Relaxed structures: amorphous In54Ga17Zn17Sn12 oxide

A learned potential made each cell by melting and quenching, and DFT then relaxed it at 0 K.

A cell of the glass, with its volume free (Ga7In21O59Sn5Zn7), relaxed in r2SCAN+rVV10:
99
Lattice="10.845 0 0 0 10.845 0 0 0 10.845" pbc="T T T"
O 8.346 3.158 0.049
O 5.567 3.531 0.008
O 10.368 5.624 0.094
In 1.36 1.136 0.449
O 2.759 7.279 0.436
O 8.906 0.324 0.535
O 8.771 7.712 0.845
O 6.564 5.905 0.988
O 5.915 8.962 0.966
O 0.053 2.968 1.086
In 3.954 2.919 1.239
O 2.493 4.435 1.244
In 6.811 0.093 1.367
Sn 6.97 3.951 1.461
Ga 9.357 1.93 1.626
In 9.976 9.673 1.817
O 2.945 1.236 1.921
Sn 9.804 6.271 1.971
Sn 7.029 7.691 1.966
O 0.147 0.66 2.17
O 7.484 2.039 2.182
O 0.2 7.88 2.15
Ga 1.159 3.793 2.343
In 2.224 7.42 2.35
O 8.533 4.673 2.545
O 7.868 9.558 2.646
O 5.389 3.619 2.742
O 5.594 0.338 3.051
O 0.319 5.281 3.072
O 3.021 9.047 3.254
O 8.628 7.108 3.443
O 9.622 2.337 3.561
O 5.857 7.737 3.596
In 3.517 0.167 3.665
O 1.517 2.821 3.863
In 6.224 2.153 4.04
O 2.548 6.379 4.086
O 10.052 10.039 4.054
Sn 0.202 1.015 4.18
Ga 9.014 3.952 4.199
In 6.61 9.804 4.396
Ga 9.473 8.391 4.58
Ga 0.851 5.894 4.849
In 3.754 7.976 4.907
O 1.823 0.244 5.047
O 4.325 1.821 4.967
Zn 6.604 6.77 5.016
In 2.921 3.327 5.319
O 7.555 3.39 5.311
O 4.677 9.87 5.26
O 9.999 4.931 5.385
O 0.073 7.542 5.367
O 6.981 0.77 5.596
O 7.923 8.647 5.611
O 10.549 1.556 6.085
O 1.733 4.981 6.213
O 5.013 6.933 6.181
O 7.424 5.938 6.472
In 8.577 1.849 6.56
O 4.302 4.17 6.648
In 5.044 0.569 6.667
Zn 6.181 4.423 6.74
Ga 1.478 0.584 6.903
O 2.611 7.821 6.863
Ga 9.069 5.327 6.968
O 2.042 2.397 7.07
Zn 3.504 5.983 7.069
Zn 0.572 3.686 7.191
In 0.59 8.146 7.305
In 7.461 8.071 7.538
O 3.151 0.033 7.571
O 0.275 10.196 7.748
O 9.559 3.756 7.819
O 9.506 6.932 7.787
Zn 3.797 9.019 7.752
O 5.809 9.539 7.761
O 5.055 1.925 8.256
O 8.32 1.11 8.457
In 3.344 3.281 8.518
O 6.859 4.197 8.537
O 1.247 4.194 9.086
O 3.778 5.348 9.091
O 8.735 9.151 9.118
O 6.632 7.297 9.273
O 0.899 7.492 9.281
Sn 9.819 10.822 9.368
Zn 4.005 0.562 9.486
In 6.822 2.272 9.457
O 0.096 1.608 9.6
O 3.713 9.468 9.725
In 5.781 5.501 9.785
In 9.687 7.378 9.836
In 5.83 9.199 9.826
In 10.204 3.61 9.933
O 3.031 2.061 10.248
In 1.94 5.704 10.28
Zn 1.997 8.819 10.313
O 5.952 0.52 10.379
O 0.479 9.99 10.762

A cell of the glass, with its volume free (Ga7In23O62Sn5Zn7), relaxed in r2SCAN+rVV10:
104
Lattice="10.9383 0 0 0 10.9383 0 0 0 10.9383" pbc="T T T"
O 9.406 4.822 0.147
O 1.854 6.882 0.211
O 3.849 5.07 0.427
O 4.127 8.174 0.539
O 1.086 4.312 0.572
O 6.501 10.893 0.617
Ga 5.581 4.371 0.71
O 10.11 7.492 0.657
O 7.451 8.387 0.806
In 10.309 3.071 0.923
O 1.358 9.53 1.051
O 0.629 1.412 1.382
Sn 4.869 1.004 1.473
O 8.709 1.726 1.457
O 3.199 2.109 1.505
O 5.99 2.738 1.479
In 2.1 5.65 1.935
O 6.025 5.582 2.011
Sn 3 8.92 2.001
Zn 7.415 6.809 2.092
In 10.825 8.444 2.372
In 7.501 9.987 2.382
O 4.296 10.284 2.574
Zn 10.31 0.824 2.714
In 1.834 2.51 3.029
O 10.807 3.602 3.008
O 3.359 7.146 2.975
O 9.55 9.966 2.961
O 6.329 0.732 3.148
In 7.486 2.452 3.085
O 0.678 6.66 3.233
O 2.879 4.309 3.304
O 8.861 7.204 3.291
In 4.647 5.398 3.646
O 8.156 4.284 3.722
O 1.67 9.267 3.65
In 10.002 5.414 3.868
O 6.662 8.942 3.954
O 9.089 1.305 4.262
O 0.805 1.289 4.358
O 5.518 3.659 4.639
In 5.206 10.475 4.601
O 3.677 1.095 4.69
O 6.277 6.369 4.664
In 2.117 7.573 4.787
Ga 7.815 7.7 4.899
Zn 2.077 10.851 5.071
In 10.287 2.691 5.34
In 9.793 10.507 5.3
Sn 7.173 4.677 5.498
O 3.526 6.126 5.534
Ga 4.271 2.593 5.598
O 3.859 9.046 5.601
O 0.045 4.636 5.677
O 8.647 6.117 5.745
Zn 4.974 7.428 5.744
O 8.837 8.845 5.996
O 6.489 0.159 6.138
O 8.114 3.012 6.121
O 0.691 10.058 6.233
O 2.814 3.26 6.531
O 1.015 7.077 6.52
O 6.508 7.983 6.803
In 2.184 5.202 6.931
Ga 7.211 1.676 6.985
O 5.361 2.402 7.098
O 8.914 0.431 7.163
O 0.133 2 7.23
In 10.134 6.009 7.205
O 6.282 5.211 7.269
In 7.449 9.769 7.448
Zn 2.059 1.768 7.581
Zn 3.935 9.381 7.574
O 3.206 0.258 7.673
In 0.951 8.795 7.909
O 9.084 4.455 8.209
Ga 6.498 6.791 8.174
Ga 10.287 0.702 8.39
In 5.139 3.984 8.465
O 0.737 5.014 8.536
Zn 10.667 3.344 8.638
O 2.816 8.177 8.628
O 5.591 9.867 8.62
O 3.481 5.267 8.651
O 6.894 1.499 8.844
In 4.79 0.897 8.874
O 10.42 7.545 8.853
O 0.391 10.378 9.219
O 8.002 6.79 9.263
O 1.627 2.051 9.532
O 5.402 7.231 9.531
O 8.366 9.967 9.48
Ga 8.214 4.928 9.705
O 9.776 1.913 9.787
O 4.529 2.675 9.921
Sn 3.511 6.808 10.015
O 6.509 4.488 10.056
Sn 8.976 8.266 10.22
In 0.181 5.979 10.354
In 7.978 1.082 10.501
In 5.681 9.145 10.581
In 2.743 3.342 10.678
O 3.912 0.06 10.773
In 1.674 0.288 10.762

A cell of the glass, with its volume free (Ga7In23O62Sn5Zn7), relaxed in r2SCAN+rVV10:
104
Lattice="10.9826 0 0 0 10.9826 0 0 0 10.9826" pbc="T T T"
Zn 1.205 0.669 0.115
O 6.887 10.928 0.079
In 7.446 3.831 0.332
O 4.227 10.789 0.253
O 10.222 1.076 0.448
O 1.516 2.587 0.369
In 5.847 6.439 0.395
Zn 9.762 6.262 0.557
Sn 5.459 1.334 0.665
O 9.385 4.428 0.996
In 2.461 6.213 0.97
In 7.63 9.127 1.081
O 8.201 7.149 1.37
O 7.039 2.17 1.614
O 0.482 6.488 1.682
O 3.067 4.111 1.808
O 0.073 9.337 1.827
O 6.474 5.015 1.918
O 1.729 0.58 2.018
O 4.309 6.553 2.112
Ga 3.387 10.713 2.087
O 4.246 1.484 2.298
O 3 8.928 2.393
In 10.363 0.18 2.515
Sn 1.788 2.621 2.456
O 8.407 10.361 2.657
O 10.792 2.217 2.851
O 6.223 8.63 2.895
In 4.728 4.649 3.099
In 7.577 6.413 3.23
Ga 4.435 8.07 3.162
Zn 1.225 9.026 3.328
Ga 6.916 1.97 3.419
Ga 0.174 6.154 3.448
O 0.842 4.417 3.78
O 6.16 0.423 4.013
O 9.446 5.587 4.059
O 3.466 10.739 4.133
O 5.424 2.97 4.266
O 7.958 3.114 4.326
In 9.95 3.43 4.298
Sn 7.372 9.727 4.291
Ga 4.386 1.392 4.401
O 2.509 2.291 4.375
O 0.92 7.49 4.448
O 0.281 10.593 4.454
O 3.438 5.196 4.668
O 6.304 5.518 4.742
O 8.169 7.893 4.686
O 4.313 7.9 4.994
Zn 1.875 0.475 5.183
In 1.981 4.047 5.464
O 8.414 10.908 5.587
Ga 6.704 3.783 5.668
In 4.174 9.772 5.913
In 4.632 6.087 6.032
In 8.922 6.411 6.024
O 10.335 2.543 6.131
O 6.226 9.671 6.123
O 4.226 1.009 6.308
In 10.343 0.119 6.383
In 0.959 7.994 6.464
O 2.255 9.624 6.566
O 8.058 4.605 6.804
O 10.809 6.128 6.826
O 6.957 2.2 6.861
O 1.219 0.922 7.073
O 5.334 4.246 7.064
Sn 7.195 0.226 7.227
O 10.337 9.107 7.202
O 2.024 4.288 7.45
Zn 6.426 8.267 7.475
In 8.964 2.942 7.749
O 7.935 7.081 7.709
In 4.871 2.335 7.869
Zn 1.217 2.591 7.949
O 5.169 6.889 7.85
O 2.071 6.994 7.938
O 9.06 0.745 8.062
Zn 6.703 5.432 8.22
In 2.552 10.84 8.363
Sn 0.736 5.582 8.571
O 4.204 9.476 8.586
O 7.32 9.629 8.585
O 5.827 0.682 8.73
O 10.735 3.683 8.804
In 9.151 8.377 8.752
O 3.009 2.044 8.926
In 3.621 7.495 9.209
O 10.498 6.965 9.767
Ga 5.604 10.019 9.796
O 1.115 10.381 9.752
O 8.447 2.624 9.872
In 8.729 0.487 10.135
O 7.103 5.423 10.054
O 1.53 4.997 10.321
In 3.204 3.668 10.443
O 4.082 5.739 10.428
O 5.224 2.968 10.545
O 9.288 9.404 10.569
O 2.348 7.925 10.788
O 5.979 8.407 10.761
In 10.495 3.152 10.868
In 0.458 8.718 10.907

A cell of the glass, with its volume free (Ga7In21O59Sn5Zn7), relaxed in r2SCAN+rVV10:
99
Lattice="10.7886 0 0 0 10.7886 0 0 0 10.7886" pbc="T T T"
O 10.482 3.868 0.017
Sn 4.412 9.943 0.146
O 0.166 1.083 0.329
O 2.547 2.501 0.288
O 2.516 5.695 0.485
Ga 4.511 2.856 0.717
In 1.488 7.586 0.821
O 2.465 10.238 0.792
O 5.086 1.075 0.929
O 6.309 3.625 1.026
O 7.939 7.012 0.959
O 5.126 6.276 1.053
O 10.509 6.27 1.301
Zn 9.978 10.531 1.302
O 5.5 9.498 1.796
Zn 10.233 4.391 1.908
In 7.565 2.137 1.995
In 6.816 5.414 1.999
O 0.213 8.873 2.052
In 1.952 2.09 2.3
O 2.999 8.146 2.265
O 3.698 3.426 2.353
In 3.617 5.587 2.35
O 8.648 0.455 2.526
In 9.339 7.471 2.632
Ga 5.196 0.377 2.787
O 8.442 3.977 2.755
Sn 1.96 9.811 2.842
O 0.736 3.582 3.014
O 0.693 0.566 3.107
O 3.336 0.561 3.212
Zn 4.792 8.449 3.183
O 6.057 1.893 3.463
O 5.32 5.079 3.638
O 2.254 6.143 3.717
O 7.529 6.488 3.718
O 10.19 5.863 4.052
In 9.757 0.118 4.226
In 4.64 3.203 4.315
O 9.17 8.78 4.395
O 5.493 10.051 4.366
Sn 1.154 4.756 4.6
O 4.48 7.391 4.715
O 1.682 8.972 4.716
In 8.481 4.638 4.791
O 2.697 3.472 5.046
Ga 6.017 6.339 4.963
Ga 2.676 7.416 5.154
O 8.18 0.463 5.555
In 10.165 7.339 5.597
In 7.144 9.502 5.608
Zn 4.627 0.295 5.777
O 0.07 0.679 6.027
O 0.215 3.686 5.982
O 6.567 4.868 6.049
O 1.321 6.359 6.022
O 4.957 2.26 6.199
O 8.532 2.947 6.246
O 6.705 7.612 6.253
In 1.626 2.212 6.373
O 2.9 0.583 6.508
O 9.066 5.839 6.534
Zn 6.703 2.856 6.662
In 1.505 9.889 6.703
Ga 9.258 1.13 6.992
O 2.951 8.232 7.039
O 10.757 8.419 7.221
O 5.765 10.151 7.173
In 9.747 4.117 7.623
In 7.347 6.222 7.722
In 1.52 6.93 8.09
In 4.771 8.588 8.099
O 8.657 10.472 8.077
In 4.274 2.143 8.306
O 9.989 2.191 8.407
O 2.185 2.541 8.416
O 6.385 2.065 8.496
O 2.932 5.529 8.641
Zn 6.87 0.179 8.724
O 0.249 5.315 8.726
O 0.805 10.378 8.657
O 5.642 6.745 8.754
O 8.516 7.588 9.048
Sn 9.978 9.208 8.975
O 8.148 4.75 9.105
O 3.875 0.239 9.268
O 4.627 3.838 9.849
O 0.473 7.761 9.802
In 1.881 0.764 9.941
Zn 6.952 3.356 9.906
In 1.727 4.134 9.855
O 6.191 9.456 9.866
Sn 4.269 6.04 10.029
O 3.706 8.153 9.996
In 9.624 6.01 10.189
Ga 9.799 2.206 10.261
Ga 7.552 8.389 10.54
O 9.033 9.503 10.746
O 8.09 1.931 10.755

A cell of the glass, with its volume free (Ga7In23O62Sn5Zn7), relaxed in r2SCAN+rVV10:
104
Lattice="11.0461 0 0 0 11.0461 0 0 0 11.0461" pbc="T T T"
O 8.471 6.098 0.121
O 0.167 10.406 0.136
O 3.225 0.917 0.198
O 0.675 7.475 0.319
O 2.809 4.307 0.442
Ga 10.325 6.176 0.448
Zn 7.942 9.422 0.419
O 0.819 2.07 0.635
In 9.908 0.83 0.984
O 10.741 4.496 1.191
In 2.522 7.293 1.226
O 6.871 8.016 1.213
Ga 1.402 3.734 1.53
Zn 4.405 4.89 1.489
O 5.767 0.462 1.67
O 4.466 7.004 1.733
In 2.009 0.531 1.794
In 10.983 9.067 1.927
O 2.226 9.263 1.989
O 7.641 4.618 2.141
Zn 7.997 6.696 2.083
O 9.974 6.949 2.221
O 9.025 9.884 2.176
Ga 9.319 3.862 2.296
O 9.434 2.078 2.511
O 1.821 5.717 2.601
O 0.286 0.085 2.803
Zn 5.665 8.101 2.764
O 1.816 2.684 3.085
O 4.808 4.769 3.296
Sn 5.25 0.327 3.528
O 3.108 0.365 3.682
Sn 0.132 6.198 3.736
O 10.33 4.302 3.837
O 7.358 8.032 3.791
Ga 8.233 9.776 3.817
Zn 6.266 3.776 3.863
O 0.611 8.198 3.89
O 4.735 9.431 3.868
In 10.898 1.78 4.005
In 2.507 9.225 4.108
O 5.005 2.161 4.216
In 3.184 5.465 4.334
O 7.051 0.069 4.414
O 7.83 3.148 4.651
Sn 3.023 2.107 4.856
O 9.762 6.664 5.14
O 3.692 7.321 5.137
O 1.331 5.844 5.33
O 9.186 9.489 5.398
O 9.7 1.07 5.53
In 9.058 4.549 5.528
Zn 5.04 8.618 5.622
O 1.125 2.158 5.719
In 7.891 7.394 5.711
O 3.219 3.887 5.755
O 1.511 9.736 5.863
In 7.693 1.566 5.958
O 7.17 5.483 5.955
In 10.944 8.364 6.074
O 3.701 0.936 6.446
O 6.669 8.868 6.541
In 1.347 4.222 6.794
O 10.37 4.669 7.012
O 6.184 2.856 7.064
Zn 3.647 6.746 7.1
Ga 8.433 9.835 7.115
In 10.836 1.298 7.284
O 9.097 8.024 7.433
O 3.984 8.696 7.425
Ga 6.451 4.708 7.476
O 7.091 0.096 7.633
In 2.589 10.261 7.564
O 8.917 2.338 7.722
O 4.868 5.454 7.899
Sn 4.772 1.797 7.957
O 2.244 5.682 8.08
O 9.672 10.732 8.246
O 0.743 8.71 8.309
In 5.732 9.39 8.41
O 0.608 2.961 8.535
O 1.216 0.331 8.6
O 4.306 0.02 8.826
O 7.783 4.926 8.771
O 3.41 2.912 8.862
In 9.808 3.966 8.898
O 6.514 7.552 9.08
In 8.535 7.002 9.205
In 8.014 1.292 9.266
In 1.269 7.011 9.323
Ga 10.655 9.732 9.515
In 3.699 4.883 9.562
O 10.544 5.871 9.589
O 5.971 1.863 9.781
In 1.85 1.881 9.865
O 3.296 7.007 10.257
O 9.338 8.62 10.268
O 8.842 2.927 10.538
O 5.701 9.61 10.522
In 5.447 7.364 10.841
O 8.246 0.207 10.948
Sn 5.084 0.398 10.874
In 7.364 4.328 10.923
O 5.451 5.083 10.886

A cell of the glass, with its volume free (Ga7In23O62Sn5Zn7), relaxed in r2SCAN+rVV10:
104
Lattice="10.9369 0 0 0 10.9369 0 0 0 10.9369" pbc="T T T"
In 7.492 7.011 0.135
In 1.495 10.494 0.127
In 9.434 2.095 0.175
O 5.386 7.287 0.162
In 2.419 7.235 0.301
O 8.699 8.795 0.259
Sn 4.637 9.382 0.666
O 6.94 5.046 0.908
O 0.821 5.826 0.939
In 7.456 10.585 0.893
O 1.023 8.617 1.05
O 4.759 3.538 1.061
O 10.846 0.56 1.242
O 7.398 1.867 1.326
In 10.213 7.485 1.339
O 3.452 0.087 1.44
O 3.383 5.684 1.392
Ga 5.219 5.52 1.485
O 2.035 3.217 1.582
O 9.873 3.393 1.759
O 3.485 8.3 2.008
O 6.088 9.451 2.039
O 8.461 6.775 2.244
In 3.804 2.229 2.331
In 8.405 4.647 2.399
Ga 2.051 4.921 2.499
In 0.494 2.261 2.677
Ga 10.106 10.531 2.725
O 8.287 10.746 2.843
O 5.73 6.388 3.102
Zn 1.553 8.316 3.108
O 10.431 8.78 3.163
O 1.207 6.408 3.396
Ga 4.563 7.792 3.417
Zn 3.769 10.591 3.431
In 7.304 1.729 3.48
O 5.159 1.19 3.584
O 6.926 3.824 3.736
O 3.502 4.179 3.8
O 2.412 1.513 3.918
O 10.726 0.773 3.972
O 0.86 3.863 3.988
Zn 6.818 9.786 4.007
Zn 7.542 6.808 4.054
O 2.309 9.568 4.308
O 9.24 5.285 4.377
O 4.966 9.272 4.509
O 3.651 6.914 4.767
O 8.858 2.417 4.945
Sn 0.233 5.571 4.937
Zn 9.759 8.565 4.994
In 4.854 5.23 5.078
O 7.817 8.425 5.119
O 7.086 0.403 5.236
Sn 2.445 3.104 5.23
In 1.261 0.113 5.336
Sn 7.959 4.119 5.558
Zn 5.31 1.107 5.675
O 6.791 5.79 5.683
O 10.741 7.199 5.941
O 4.338 2.819 6.004
In 3.592 8.492 6.113
O 10.416 10.083 6.13
In 8.952 0.694 6.193
O 1.566 4.709 6.239
O 1.522 1.852 6.51
O 2.253 9.969 6.938
O 7.015 3.01 7.075
O 9.21 4.554 7.173
O 4.261 5.333 7.187
In 7.212 8.351 7.161
O 4.947 0.17 7.405
O 2.23 7.421 7.387
O 5.16 8.215 7.55
In 0.552 8.63 7.485
O 7.733 10.353 7.84
O 9.82 1.704 7.861
In 4.941 3.335 7.944
Sn 2.281 5.515 7.947
O 9.366 8.183 7.94
Ga 8.578 3.045 8.163
In 9.3 6.18 8.446
In 0.998 2.248 8.488
In 3.343 10.577 8.565
Ga 6.315 0.26 8.724
O 2.685 3.619 8.762
O 0.431 5.654 8.843
O 7.264 6.881 8.85
In 5.135 6.557 8.894
O 5.712 1.884 9.318
O 0.381 9.678 9.335
In 9.276 9.776 9.343
O 2.166 0.932 9.631
O 5.334 4.562 9.6
O 3.147 6.138 9.683
O 8.329 3.479 9.892
O 8.481 0.511 10.214
O 0.097 3.1 10.16
O 3.175 9.181 10.202
O 5.954 10.162 10.268
Ga 10.931 4.891 10.529
Zn 3.449 4.186 10.568
O 9.439 6.103 10.61
In 6.459 3.169 10.805
